Relaxed structures from a DFT study of the reaction GeH3(g) + H* → GeH4(g) (abstraction by a radical) at a surface Ge atom on H-covered Ge(111)

They can include metastable forms and reference structures, such as a clean host or a free molecule. Learned potentials proposed many of the starting structures, and made any amorphous part.

A slab (Ge72H18), relaxed in r2SCAN+rVV10 with the first 27 atoms held:
90
Lattice="12.0007 0 0 -6.0004 10.3929 0 0 0 30" pbc="T T F"
H 0 0 6
H 4 0 6
H 8.001 0 6
H -2 3.464 6
H 2 3.464 6
H 6 3.464 6
H -4 6.929 6
H 0 6.929 6
H 4 6.929 6
Ge 0 0 7.54
Ge 4 0 7.54
Ge 8.001 0 7.54
Ge -2 3.464 7.54
Ge 2 3.464 7.54
Ge 6 3.464 7.54
Ge -4 6.929 7.54
Ge 0 6.929 7.54
Ge 4 6.929 7.54
Ge 0 2.309 8.357
Ge 4 2.309 8.357
Ge 8.001 2.309 8.357
Ge -2 5.774 8.357
Ge 2 5.774 8.357
Ge 6 5.774 8.357
Ge -4 9.238 8.357
Ge 0 9.238 8.357
Ge 4 9.238 8.357
Ge 0.002 2.308 10.794
Ge 4.002 2.308 10.794
Ge 8.003 2.308 10.794
Ge -1.998 5.772 10.794
Ge 2.002 5.772 10.794
Ge 6.003 5.773 10.794
Ge -3.998 9.237 10.794
Ge 0.002 9.237 10.794
Ge 4.002 9.237 10.794
Ge 2.004 1.152 11.611
Ge 6.004 1.152 11.611
Ge 10.005 1.152 11.612
Ge 0.004 4.617 11.612
Ge 4.004 4.617 11.612
Ge 8.004 4.617 11.611
Ge -1.996 8.081 11.612
Ge 2.004 8.081 11.612
Ge 6.004 8.081 11.612
Ge 2.006 1.151 14.057
Ge 6.006 1.151 14.057
Ge 10.006 1.151 14.058
Ge 0.006 4.615 14.058
Ge 4.006 4.615 14.058
Ge 8.007 4.615 14.057
Ge -1.995 8.079 14.057
Ge 2.006 8.079 14.058
Ge 6.006 8.079 14.058
Ge -1.993 3.46 14.875
Ge 2.008 3.459 14.875
Ge 6.008 3.46 14.875
Ge -3.993 6.924 14.875
Ge 0.007 6.924 14.876
Ge 4.007 6.924 14.875
Ge -5.993 10.388 14.875
Ge -1.993 10.388 14.875
Ge 2.007 10.388 14.875
Ge -1.991 3.458 17.316
Ge 2.009 3.458 17.316
Ge 6.01 3.458 17.316
Ge -3.992 6.923 17.316
Ge 0.009 6.923 17.317
Ge 4.008 6.922 17.316
Ge -5.992 10.386 17.316
Ge -1.991 10.387 17.316
Ge 2.009 10.387 17.316
Ge 0.01 2.302 18.099
Ge 4.011 2.302 18.098
Ge 8.011 2.303 18.099
Ge -1.99 5.767 18.099
Ge 2.009 5.766 18.099
Ge 6.01 5.767 18.099
Ge -3.99 9.232 18.099
Ge 0.01 9.231 18.099
Ge 4.01 9.231 18.098
H 0.013 2.301 19.641
H 4.014 2.302 19.64
H 8.013 2.302 19.641
H -1.988 5.766 19.641
H 2.012 5.765 19.641
H 6.013 5.766 19.641
H -3.987 9.23 19.641
H 0.013 9.231 19.641
H 4.013 9.23 19.641

A molecule (GeH3, net moment 1 μB), relaxed in r2SCAN+rVV10:
4
GeH3
Ge -0.177 -0.262 0.136
H -0.257 -0.392 -1.382
H 1.261 -0.377 0.629
H -0.827 1.031 0.617

A slab (Ge72H17, net moment 1 μB), relaxed in r2SCAN+rVV10 with the first 27 atoms held:
89
Lattice="12.0007 0 0 -6.0004 10.3929 0 0 0 30" pbc="T T F"
H 0 0 6
H 4 0 6
H 8.001 0 6
H -2 3.464 6
H 2 3.464 6
H 6 3.464 6
H -4 6.929 6
H 0 6.929 6
H 4 6.929 6
Ge 0 0 7.54
Ge 4 0 7.54
Ge 8.001 0 7.54
Ge -2 3.464 7.54
Ge 2 3.464 7.54
Ge 6 3.464 7.54
Ge -4 6.929 7.54
Ge 0 6.929 7.54
Ge 4 6.929 7.54
Ge 0 2.309 8.357
Ge 4 2.309 8.357
Ge 8.001 2.309 8.357
Ge -2 5.774 8.357
Ge 2 5.774 8.357
Ge 6 5.774 8.357
Ge -4 9.238 8.357
Ge 0 9.238 8.357
Ge 4 9.238 8.357
Ge 0.002 2.308 10.794
Ge 4.003 2.308 10.795
Ge 8.003 2.308 10.794
Ge -1.998 5.772 10.795
Ge 2.003 5.772 10.796
Ge 6.003 5.772 10.795
Ge -3.998 9.237 10.793
Ge 0.003 9.237 10.795
Ge 4.002 9.237 10.794
Ge 2.004 1.153 11.609
Ge 6.005 1.153 11.611
Ge 10.004 1.153 11.611
Ge 0.004 4.617 11.613
Ge 4.004 4.617 11.613
Ge 8.004 4.616 11.611
Ge -1.996 8.081 11.61
Ge 2.004 8.081 11.613
Ge 6.004 8.081 11.609
Ge 2.006 1.15 14.055
Ge 6.007 1.151 14.057
Ge 10.007 1.151 14.057
Ge 0.007 4.616 14.062
Ge 4.006 4.616 14.062
Ge 8.007 4.615 14.057
Ge -1.995 8.081 14.055
Ge 2.006 8.079 14.062
Ge 6.008 8.081 14.055
Ge -1.993 3.459 14.876
Ge 2.008 3.461 14.876
Ge 6.009 3.46 14.876
Ge -3.993 6.925 14.872
Ge 0.009 6.924 14.877
Ge 4.007 6.924 14.876
Ge -5.992 10.388 14.871
Ge -1.993 10.388 14.872
Ge 2.008 10.389 14.876
Ge -1.99 3.459 17.317
Ge 2.01 3.469 17.331
Ge 6.01 3.459 17.317
Ge -3.991 6.923 17.311
Ge 0.017 6.919 17.332
Ge 4.001 6.918 17.331
Ge -5.991 10.387 17.311
Ge -1.99 10.388 17.311
Ge 2.01 10.387 17.317
Ge 0.011 2.301 18.097
Ge 4.011 2.301 18.097
Ge 8.012 2.303 18.097
Ge -1.992 5.769 18.097
Ge 2.011 5.768 18.143
Ge 6.013 5.769 18.097
Ge -3.989 9.232 18.092
Ge 0.009 9.233 18.097
Ge 4.013 9.233 18.097
H 0.007 2.289 19.639
H 4.02 2.289 19.639
H 8.014 2.302 19.639
H -2.001 5.767 19.639
H 6.028 5.767 19.639
H -3.987 9.23 19.634
H 0.006 9.242 19.639
H 4.021 9.242 19.639
